Relaxed crystal structures

FeCrSe2 (P-3m1), relaxed in r2SCAN:
{"group": "P-3m1", "cell": {"a": 3.672, "c": 6.082}, "sites": [["Cr", "1a", 0, 0, 0], ["Fe", "1b", 0, 0, 0.5], ["Se", "2d", "1/3", "2/3", 0.2484]]}
